Relaxed structures: P-3m1 PtSe2(0001) on Fm-3m Na2Te(111)

13 cells of PtSe2(0001) on 7 of Na2Te(111), with [2-750] along [2-31]; the film is strained by +0.5% and +0.5% in the plane and −0.8% along its normal. The learned potential PET-MAD placed the film on the substrate, for up to three pairs of terminations. DFT then relaxed up to 6 Å on each side of the interface, with the rest of the substrate held and the rest of the film rigid, and the same atoms of each slab alone.

The interface (70 Na, 39 Pt, 78 Se and 35 Te atoms), relaxed in r2SCAN+rVV10:
222
Lattice="-2.5539 13.2704 0 -10.2155 -8.8469 0 0 0 48" pbc="T T F"
Na -10.213 -2.946 6.801
Na -5.106 -2.946 6.801
Na -7.659 1.477 6.801
Na -2.552 1.477 6.801
Na -10.213 5.901 6.801
Na -5.106 5.901 6.801
Na -2.552 10.324 6.801
Te -10.211 -5.896 7.67
Te -7.657 -1.472 7.67
Te -2.55 -1.472 7.67
Te -10.211 2.951 7.67
Te -5.104 2.951 7.67
Te -7.657 7.375 7.67
Te -2.55 7.375 7.67
Na -10.208 -8.841 8.771
Na -7.655 -4.418 8.771
Na -10.208 0.006 8.771
Na -5.101 0.006 8.771
Na -7.655 4.429 8.771
Na -2.547 4.429 8.771
Na -5.101 8.853 8.771
Na -10.22 -5.901 10.833
Na -7.666 -1.478 10.833
Na -2.558 -1.478 10.833
Na -10.22 2.946 10.833
Na -5.112 2.946 10.833
Na -7.666 7.369 10.833
Na -2.558 7.369 10.833
Te -7.662 -4.423 11.882
Te -10.216 0 11.882
Te -5.108 0 11.882
Te 0 0 11.882
Te -7.662 4.423 11.882
Te -2.554 4.423 11.882
Te -5.108 8.847 11.882
Na -10.216 -2.949 12.924
Na -5.108 -2.949 12.924
Na -7.662 1.475 12.924
Na -2.554 1.474 12.924
Na -10.216 5.898 12.924
Na -5.108 5.898 12.924
Na -2.554 10.321 12.924
Na -7.662 -4.423 15.01
Na -10.216 0 15.01
Na -5.108 0 15.01
Na 0 0 15.01
Na -7.662 4.423 15.01
Na -2.554 4.423 15.01
Na -5.108 8.847 15.01
Te -10.216 -2.949 16.052
Te -5.108 -2.949 16.052
Te -7.662 1.475 16.052
Te -2.554 1.474 16.052
Te -10.216 5.898 16.052
Te -5.108 5.898 16.052
Te -2.554 10.321 16.052
Na -10.216 -5.898 17.095
Na -7.662 -1.474 17.095
Na -2.554 -1.475 17.095
Na -10.216 2.949 17.095
Na -5.108 2.949 17.095
Na -7.662 7.372 17.095
Na -2.554 7.372 17.095
Na -10.216 -2.949 19.18
Na -5.108 -2.949 19.18
Na -7.662 1.475 19.18
Na -2.554 1.474 19.18
Na -10.216 5.898 19.18
Na -5.108 5.898 19.18
Na -2.554 10.321 19.18
Te -10.216 -5.898 20.223
Te -7.662 -1.474 20.223
Te -2.554 -1.475 20.223
Te -10.216 2.949 20.223
Te -5.108 2.949 20.223
Te -7.662 7.372 20.223
Te -2.554 7.372 20.223
Na -10.215 -8.842 21.273
Na -7.665 -4.423 21.274
Na -10.215 0.001 21.265
Na -5.109 0.002 21.262
Na -7.663 4.425 21.259
Na -2.551 4.423 21.271
Na -5.108 8.848 21.276
Na -7.673 -1.459 23.347
Na -2.557 -1.45 23.35
Na -5.115 2.947 23.341
Na -10.205 2.96 23.343
Na -7.679 7.37 23.349
Na -10.214 -5.891 23.354
Na -2.541 7.368 23.35
Te -7.674 -4.428 24.429
Te -10.204 0 24.415
Te -5.112 0.021 24.409
Te -0.007 0.023 24.425
Te -7.675 4.426 24.407
Te -2.541 4.433 24.423
Te -5.111 8.852 24.418
Na -5.127 -2.934 25.268
Na -5.109 5.885 25.297
Na -2.542 10.338 25.25
Na -10.2 -2.943 25.437
Na -2.568 1.506 25.415
Na -10.222 5.892 25.449
Na -7.663 1.489 25.511
Se -10.198 -5.747 28.03
Se -4.312 -3.021 28.089
Se -8.044 -2.672 28.063
Se -2.153 0.041 28.073
Se -5.895 0.388 28.121
Se -9.592 0.733 28.117
Se -3.726 3.427 28.075
Se -7.444 3.763 28.127
Se -11.164 4.123 28.074
Se -1.549 6.507 28.062
Se -5.287 6.831 28.092
Se -9.017 7.173 28.066
Se -3.119 9.91 28.09
Pt -10.395 -7.896 29.356
Pt -8.238 -4.841 29.351
Pt -6.079 -1.782 29.397
Pt -9.806 -1.439 29.392
Pt -3.912 1.286 29.405
Pt -11.378 1.973 29.399
Pt -1.747 4.346 29.353
Pt -5.477 4.685 29.411
Pt -9.217 5.03 29.405
Pt -3.318 7.75 29.369
Pt -7.057 8.087 29.372
Pt -4.897 11.155 29.37
Pt -7.645 1.625 29.463
Se -8.443 -6.982 30.648
Se -10.003 -3.604 30.642
Se -1.935 2.199 30.648
Se -6.277 -3.95 30.653
Se -4.108 -0.884 30.674
Se -7.849 -0.555 30.702
Se -11.582 -0.186 30.669
Se -5.659 2.537 30.713
Se -9.431 2.889 30.709
Se -3.495 5.599 30.659
Se -7.244 5.946 30.68
Se -5.088 8.997 30.653
Se -2.942 12.076 30.656
Se -10.197 -5.746 33.339
Se -4.303 -3.023 33.339
Se -8.036 -2.683 33.339
Se -2.142 0.039 33.339
Se -5.875 0.379 33.339
Se -9.608 0.719 33.339
Se -3.714 3.442 33.339
Se -7.447 3.782 33.339
Se -11.179 4.122 33.339
Se -1.553 6.504 33.339
Se -5.286 6.844 33.339
Se -9.018 7.184 33.339
Se -3.125 9.907 33.339
Pt -10.393 -7.901 34.631
Pt -8.232 -4.838 34.631
Pt -6.071 -1.776 34.631
Pt -9.804 -1.436 34.631
Pt -3.91 1.286 34.631
Pt -7.643 1.627 34.631
Pt -11.376 1.967 34.631
Pt -1.75 4.349 34.631
Pt -5.482 4.689 34.631
Pt -9.215 5.029 34.631
Pt -3.321 7.752 34.631
Pt -7.054 8.092 34.631
Pt -4.893 11.154 34.631
Se -8.429 -6.993 35.923
Se -6.268 -3.931 35.923
Se -10 -3.591 35.923
Se -4.107 -0.868 35.923
Se -7.839 -0.528 35.923
Se -11.572 -0.188 35.923
Se -1.946 2.194 35.923
Se -5.678 2.534 35.923
Se -9.411 2.874 35.923
Se -3.518 5.596 35.923
Se -7.25 5.937 35.923
Se -5.089 8.999 35.923
Se -2.928 12.062 35.923
Se -10.195 -5.747 38.616
Se -4.302 -3.025 38.616
Se -8.034 -2.685 38.616
Se -2.141 0.038 38.616
Se -5.873 0.378 38.616
Se -9.606 0.718 38.616
Se -3.712 3.44 38.616
Se -7.445 3.781 38.616
Se -11.178 4.121 38.616
Se -1.552 6.503 38.616
Se -5.284 6.843 38.616
Se -9.017 7.183 38.616
Se -3.123 9.905 38.616
Pt -10.391 -7.902 39.892
Pt -8.23 -4.84 39.892
Pt -6.069 -1.778 39.892
Pt -9.801 -1.437 39.892
Pt -3.908 1.285 39.892
Pt -7.64 1.625 39.892
Pt -11.373 1.965 39.892
Pt -1.747 4.347 39.892
Pt -5.479 4.687 39.892
Pt -9.212 5.028 39.892
Pt -3.318 7.75 39.892
Pt -7.051 8.09 39.892
Pt -4.89 11.152 39.892
Se -8.427 -6.996 41.19
Se -6.266 -3.933 41.19
Se -9.998 -3.593 41.19
Se -4.104 -0.871 41.19
Se -7.837 -0.53 41.19
Se -11.57 -0.19 41.19
Se -1.944 2.192 41.19
Se -5.676 2.532 41.19
Se -9.409 2.872 41.19
Se -3.515 5.594 41.19
Se -7.248 5.935 41.19
Se -5.087 8.997 41.19
Se -2.926 12.059 41.19

The strained slab of P-3m1 PtSe2(0001) alone (39 Pt and 78 Se atoms), relaxed in r2SCAN+rVV10:
117
Lattice="-2.5539 13.2704 0 -10.2155 -8.8469 0 0 0 26.88" pbc="T T F"
Se -10.196 -5.743 6.882
Se -4.301 -3.02 6.883
Se -8.034 -2.68 6.882
Se -2.141 0.042 6.883
Se -5.874 0.382 6.881
Se -9.605 0.722 6.883
Se -3.712 3.444 6.882
Se -7.445 3.784 6.884
Se -11.177 4.125 6.883
Se -1.552 6.506 6.883
Se -5.285 6.847 6.88
Se -9.017 7.188 6.881
Se -3.124 9.909 6.882
Pt -10.392 -7.898 8.179
Pt -8.231 -4.835 8.179
Pt -6.07 -1.772 8.179
Pt -9.803 -1.432 8.179
Pt -3.91 1.29 8.179
Pt -7.641 1.629 8.18
Pt -11.374 1.97 8.18
Pt -1.748 4.351 8.179
Pt -5.48 4.693 8.178
Pt -9.213 5.034 8.179
Pt -3.321 7.755 8.179
Pt -7.053 8.095 8.179
Pt -4.891 11.158 8.18
Se -8.428 -6.991 9.456
Se -6.267 -3.927 9.456
Se -9.999 -3.588 9.456
Se -4.106 -0.866 9.456
Se -7.838 -0.527 9.458
Se -11.572 -0.186 9.456
Se -1.945 2.195 9.456
Se -5.677 2.538 9.457
Se -9.41 2.877 9.456
Se -3.516 5.598 9.457
Se -7.249 5.939 9.457
Se -5.089 9.002 9.457
Se -2.926 12.065 9.457
Se -10.194 -5.734 12.149
Se -4.3 -3.012 12.149
Se -8.033 -2.672 12.149
Se -2.139 0.051 12.149
Se -5.872 0.391 12.149
Se -9.605 0.731 12.149
Se -3.711 3.453 12.149
Se -7.444 3.793 12.149
Se -11.176 4.134 12.149
Se -1.55 6.516 12.149
Se -5.283 6.856 12.149
Se -9.015 7.196 12.149
Se -3.122 9.918 12.149
Pt -10.39 -7.889 13.441
Pt -8.229 -4.827 13.441
Pt -6.068 -1.764 13.441
Pt -9.801 -1.424 13.441
Pt -3.907 1.298 13.441
Pt -7.64 1.638 13.441
Pt -11.373 1.979 13.441
Pt -1.746 4.361 13.441
Pt -5.479 4.701 13.441
Pt -9.212 5.041 13.441
Pt -3.318 7.763 13.441
Pt -7.051 8.103 13.441
Pt -4.89 11.166 13.441
Se -8.426 -6.982 14.733
Se -6.265 -3.919 14.733
Se -9.997 -3.579 14.733
Se -4.104 -0.857 14.733
Se -7.837 -0.517 14.733
Se -11.569 -0.176 14.733
Se -1.943 2.206 14.733
Se -5.676 2.546 14.733
Se -9.408 2.886 14.733
Se -3.514 5.608 14.733
Se -7.247 5.948 14.733
Se -5.086 9.011 14.733
Se -2.925 12.073 14.733
Se -10.192 -5.735 17.426
Se -4.299 -3.013 17.426
Se -8.031 -2.673 17.426
Se -2.138 0.049 17.426
Se -5.87 0.389 17.426
Se -9.603 0.73 17.426
Se -3.709 3.452 17.426
Se -7.442 3.792 17.426
Se -11.175 4.132 17.426
Se -1.548 6.514 17.426
Se -5.281 6.855 17.426
Se -9.014 7.195 17.426
Se -3.12 9.917 17.426
Pt -10.388 -7.891 18.702
Pt -8.227 -4.829 18.702
Pt -6.066 -1.766 18.702
Pt -9.798 -1.426 18.702
Pt -3.905 1.296 18.702
Pt -7.637 1.637 18.702
Pt -11.37 1.977 18.702
Pt -1.744 4.359 18.702
Pt -5.476 4.699 18.702
Pt -9.209 5.039 18.702
Pt -3.315 7.761 18.702
Pt -7.048 8.102 18.702
Pt -4.887 11.164 18.702
Se -8.424 -6.984 20
Se -6.262 -3.921 20
Se -9.995 -3.581 20
Se -4.101 -0.859 20
Se -7.834 -0.519 20
Se -11.567 -0.179 20
Se -1.941 2.203 20
Se -5.673 2.544 20
Se -9.406 2.884 20
Se -3.512 5.606 20
Se -7.245 5.946 20
Se -5.084 9.009 20
Se -2.923 12.071 20
